Relaxed point defects in Ca2Al2O5 (Ima2)

Each is one defect in a periodic cell, named by the atoms that it adds and removes. Nearby atoms may have rearranged, and its site needn't be the most stable one. Unless it was free, the lattice is the bulk crystal's, which may come from another functional.

One O vacancy (Al20Ca20O49, charge +2), loosely relaxed in r2SCAN:
89
Lattice="-7.1863 2.702 7.842 7.1863 2.702 7.842 -7.1863 8.1061 -2.614" pbc="T T T"
O -5.172 8.377 -0.098
O -1.95 3.004 -0.023
Al -7.188 8.111 -0.007
O -0.122 1.517 1.314
O -7.052 6.765 1.314
O -7.323 9.426 1.296
O -3.573 7.336 1.963
O -1.955 5.071 2.428
O -5.139 5.094 2.517
Ca -8.729 7.973 2.638
Ca -5.628 8.198 2.647
Ca -1.576 8.279 2.619
Ca -1.616 2.757 2.708
Al -0.058 5.561 2.708
Al -3.549 5.775 2.805
O 0.15 4.031 3.687
O -0.178 6.788 3.947
O -7.326 9.466 3.9
O -7.046 6.71 3.97
O -3.557 6.141 4.556
O -10.758 10.061 4.575
O 2.018 2.393 5.118
O -5.16 2.986 5.121
O -2.012 3.01 5.099
O -2.038 8.428 5.12
Al 0.012 2.681 5.18
Ca -5.608 5.253 5.18
O -9.195 7.799 5.18
Al -7.185 8.116 5.22
Al -0.01 8.143 5.214
O -5.175 8.377 5.157
Ca -5.628 10.695 5.204
Ca -1.571 10.662 5.236
Ca -1.571 5.283 5.317
Ca 1.563 5.57 5.279
Al -3.582 2.3 5.442
Al 3.584 3.116 5.433
Al -3.586 7.691 5.437
Al -10.781 8.507 5.435
O 0.157 4.067 6.433
O -7.361 3.987 6.452
O -0.146 6.802 6.527
O -7.319 9.453 6.501
O 0.143 9.5 6.509
O -7.037 6.792 6.711
O 3.614 3.489 7.178
O -3.58 7.339 7.187
O -10.815 8.857 7.18
O -2.053 5.085 7.707
Al -7.235 5.242 7.664
O 2.052 5.728 7.716
O -5.165 10.533 7.732
O -2.007 10.553 7.718
O -9.2 11.072 7.728
Ca -5.615 2.8 7.839
Ca -1.539 2.831 7.832
O -5.23 5.14 7.785
Al 0.007 5.42 7.807
Ca -8.797 8.03 7.766
Ca -5.564 8.325 7.771
Al -7.2 10.803 7.785
Ca 1.539 7.993 7.869
Ca -1.558 8.248 7.862
Al 3.618 5.026 8.071
Al -3.616 5.797 8.061
Al -10.781 10.397 8.06
Al -3.593 11.217 8.057
O 0.145 4.066 9.088
O -0.157 6.742 9.122
O -7.331 9.361 9.097
O -7.048 12.097 9.114
O 3.575 4.663 9.812
O -3.587 6.13 9.81
O -3.576 11.552 9.81
O -5.247 8.327 10.255
Ca -1.553 5.262 10.44
Ca 1.541 5.522 10.441
Al -0.002 8.09 10.426
O -2.066 8.415 10.368
Ca -5.553 5.189 10.524
Ca -5.623 10.706 10.455
Al -3.639 7.691 10.648
O -0.141 6.747 11.718
O -7.048 12.175 11.73
O -3.643 7.369 12.402
O -2.044 5.113 12.922
O -5.162 10.523 12.923
Al -0.003 5.373 13.005
Ca -1.583 8.215 12.991

One O vacancy (Al20Ca20O49, charge -2), loosely relaxed in r2SCAN:
89
Lattice="-7.1863 2.702 7.842 7.1863 2.702 7.842 -7.1863 8.1061 -2.614" pbc="T T T"
O -2.034 3.022 -0.143
O -5.351 8.277 -0.052
Ca -5.621 5.363 -0.001
Al -7.275 8.083 -0.036
O -0.216 1.359 1.276
O -7.125 6.748 1.291
O -7.422 9.444 1.285
O -3.593 7.398 1.976
O -5.158 5.126 2.455
O -2.031 5.127 2.453
Ca -1.553 2.859 2.586
Ca -8.764 7.938 2.642
Ca -5.672 8.252 2.558
Ca 1.584 2.495 2.657
Al -3.594 5.832 2.779
O 0.106 4.066 3.898
O -7.043 6.74 3.896
O -0.143 6.741 3.896
O -7.438 9.462 3.905
O -3.593 6.129 4.528
O -10.779 10.05 4.56
O -5.158 8.406 5.013
O -2.027 8.405 5.012
O -5.129 3.049 5.095
O -2.056 3.048 5.095
Ca -5.637 10.682 5.123
Ca -1.548 10.68 5.124
Al -0.078 2.708 5.206
Al 3.594 2.935 5.241
Ca -5.628 5.311 5.237
Ca -1.559 5.309 5.237
Ca 1.588 5.464 5.213
O -9.231 7.777 5.179
Al -7.187 8.096 5.192
Al 0.001 8.097 5.192
O 1.859 2.465 5.264
Al -3.593 7.702 5.346
Al -3.593 2.314 5.439
Al -10.78 8.533 5.491
O -7.232 4.064 6.529
O 0.046 4.065 6.528
O -7.006 6.769 6.512
O -0.18 6.769 6.511
O -7.264 9.421 6.493
O 0.079 9.421 6.493
O 3.595 3.447 7.093
O -3.592 7.298 7.056
O -10.779 9.037 7.193
O 2.035 5.725 7.7
O -5.133 10.463 7.736
O -2.053 10.463 7.734
Al -7.177 5.421 7.826
Al -0.008 5.42 7.826
Ca -8.751 8.064 7.842
Al -7.097 10.785 7.806
O -9.021 10.977 7.788
Ca -1.562 2.85 7.926
Ca -5.624 2.85 7.926
O -5.151 5.149 7.905
O -2.035 5.147 7.902
Ca -5.598 8.182 7.857
Ca -1.587 8.182 7.858
Al 3.594 4.976 7.997
Al -3.593 11.205 8.044
Al -10.779 10.709 8.095
Al -3.592 5.931 8.258
O 0.217 4.06 9.118
O -7.06 6.742 9.13
O -0.126 6.741 9.131
O -7.247 9.45 9.134
O -6.951 12.146 9.127
O 3.594 4.633 9.764
O -3.592 11.573 9.794
Ca 1.554 5.559 10.428
Al -7.158 8.096 10.427
Al -0.03 8.097 10.426
O -5.181 8.372 10.424
O -2.009 8.369 10.421
Ca -8.702 10.955 10.401
Ca -1.585 5.195 10.497
Al -3.596 7.567 10.515
Ca -5.607 10.642 10.483
O -0.107 6.767 11.738
O -6.933 12.164 11.747
O -3.592 7.257 12.321
Al 0.079 5.41 13.048
O -5.143 10.478 13.022
O -1.857 5.167 13.107
Ca -1.586 8.166 13.056

One O vacancy (Al20Ca20O49, charge +1, atomic moments summing to 0.4 μB), relaxed in r2SCAN:
89
Lattice="-7.1863 2.702 7.842 7.1863 2.702 7.842 -7.1863 8.1061 -2.614" pbc="T T T"
O -1.988 2.998 -0.063
O -5.165 8.395 -0.105
Al -7.191 8.107 -0.022
O -0.144 1.417 1.292
O -7.047 6.768 1.295
O -7.331 9.436 1.284
O -3.583 7.352 1.971
O -5.149 5.101 2.51
O -1.992 5.093 2.469
Ca -8.733 7.978 2.627
Ca -5.634 8.222 2.629
Ca -1.56 8.263 2.618
Ca -1.574 2.803 2.65
Al -0.035 5.493 2.65
Al -3.572 5.795 2.824
O 0.147 4.051 3.802
O -7.043 6.729 3.925
O -0.167 6.762 3.921
O -7.33 9.47 3.897
O -3.579 6.143 4.577
O -10.77 10.063 4.585
O 2.019 2.404 5.113
O -5.163 2.996 5.122
O -2.024 3.006 5.105
O -9.206 7.804 5.148
O -5.169 8.392 5.139
O -2.033 8.414 5.123
Al 0.004 2.692 5.184
Ca -5.633 5.27 5.209
Al -7.184 8.11 5.206
Al -0.007 8.123 5.204
Ca -5.635 10.686 5.218
Ca -1.559 10.666 5.235
Ca -1.56 5.277 5.277
Ca 1.549 5.55 5.251
Al -3.59 2.301 5.448
Al 3.587 3.113 5.44
Al -3.593 7.697 5.446
Al -10.781 8.508 5.446
O -7.349 4.016 6.483
O 0.149 4.053 6.471
O -0.148 6.783 6.517
O -7.328 9.446 6.506
O 0.144 9.466 6.51
O -7.041 6.778 6.591
O 3.603 3.465 7.19
O -3.595 7.351 7.199
O -10.792 8.851 7.197
O -2.042 5.095 7.719
Al -7.217 5.317 7.733
O 2.039 5.716 7.725
O -5.165 10.514 7.738
O -2.023 10.525 7.728
O -9.207 11.092 7.731
Ca -5.632 2.813 7.842
Ca -1.544 2.831 7.84
O -5.201 5.124 7.768
Al 0.006 5.411 7.807
Ca -8.755 7.993 7.814
Ca -5.619 8.269 7.825
Al -7.194 10.808 7.797
Ca 1.542 7.986 7.855
Ca -1.555 8.239 7.853
Al 3.603 5.009 8.069
Al -3.606 5.802 8.065
Al -10.78 10.402 8.063
Al -3.597 11.212 8.063
O 0.146 4.065 9.104
O -0.151 6.742 9.12
O -7.34 9.431 9.113
O -7.043 12.127 9.118
O 3.584 4.66 9.817
O -3.593 6.139 9.817
O -3.59 11.553 9.816
O -5.201 8.373 10.306
Ca -1.55 5.27 10.448
Ca 1.542 5.528 10.449
Al 0.001 8.1 10.422
O -2.043 8.409 10.36
Ca -5.613 5.238 10.472
Ca -5.638 10.693 10.46
Al -3.614 7.699 10.665
O -0.143 6.76 11.725
O -7.046 12.176 11.733
O -3.616 7.371 12.42
O -2.037 5.113 12.939
O -5.163 10.517 12.948
Al -0.002 5.393 13.022
Ca -1.556 8.23 13.031

One O vacancy (Al20Ca20O49), relaxed in r2SCAN:
89
Lattice="-7.1863 2.702 7.842 7.1863 2.702 7.842 -7.1863 8.1061 -2.614" pbc="T T T"
O -2.007 3 -0.079
Ca -5.632 5.297 0.006
Al -7.412 8.078 -0.037
O -0.11 1.332 1.296
O -7.069 6.781 1.264
O -7.327 9.417 1.259
O -3.606 7.376 1.949
O -5.176 5.125 2.502
O -2.023 5.123 2.49
Ca -1.541 2.87 2.6
Ca -5.644 8.226 2.625
Ca -8.753 7.979 2.673
Al -3.598 5.826 2.809
O 0.163 4.057 3.885
O -7.053 6.743 3.893
O -0.141 6.737 3.896
O -7.347 9.47 3.891
O -3.589 6.145 4.57
O -10.762 10.053 4.551
O 2.01 2.406 5.136
O -5.151 3.014 5.117
O -2.015 2.996 5.077
O -9.222 7.805 5.136
O -5.153 8.4 5.1
O -2.017 8.396 5.128
Al 0.002 2.701 5.189
Ca -5.639 5.28 5.216
Ca -1.542 5.273 5.217
Ca -8.732 5.533 5.244
Ca 1.554 5.538 5.233
Al -7.185 8.102 5.201
Al -0.003 8.104 5.193
Ca -5.638 10.674 5.217
Ca -1.548 10.665 5.169
Al -3.583 2.305 5.424
Al 3.588 3.095 5.444
Al -3.59 7.695 5.436
Al -10.786 8.527 5.46
O -7.338 4.037 6.505
O 0.142 4.042 6.502
O -7.038 6.765 6.506
O -0.147 6.768 6.509
O -7.307 9.434 6.499
O 0.147 9.461 6.519
O 3.596 3.455 7.197
O -3.6 7.338 7.184
O -10.792 8.91 7.198
O -5.175 5.103 7.719
O -2.027 5.101 7.74
O 2.04 5.719 7.728
O -5.156 10.501 7.713
O -2.071 10.483 7.698
Ca -5.633 2.825 7.81
Al -7.171 5.405 7.809
Al 0.007 5.402 7.806
Ca -5.635 8.226 7.84
Ca -1.563 8.177 7.839
Al -7.159 10.802 7.809
O -9.089 11.045 7.782
Ca -1.547 2.827 7.868
Ca -8.746 8.025 7.858
Al -10.793 10.559 8.007
Al 3.6 5.007 8.066
Al -3.604 5.787 8.061
Al -3.613 11.221 8.055
O 0.17 4.071 9.114
O -7.018 6.729 9.128
O -0.153 6.741 9.12
O -7.282 9.456 9.127
O 3.596 4.671 9.821
O -3.593 6.173 9.801
O -3.59 11.551 9.801
O -2.026 8.416 10.345
Al -7.148 8.104 10.422
Al -0.02 8.107 10.42
O -5.148 8.416 10.37
Ca -8.727 10.912 10.411
Ca -5.617 5.234 10.456
Ca -1.561 5.241 10.45
Ca 1.542 5.549 10.451
Ca -5.633 10.684 10.469
Al -3.587 7.707 10.682
O 0.181 4.047 11.736
O -0.16 6.766 11.732
O -7.04 12.17 11.733
O -3.585 7.354 12.432
O -2.026 5.093 12.972
Al -0.002 5.401 13.025
O -5.167 10.524 12.969
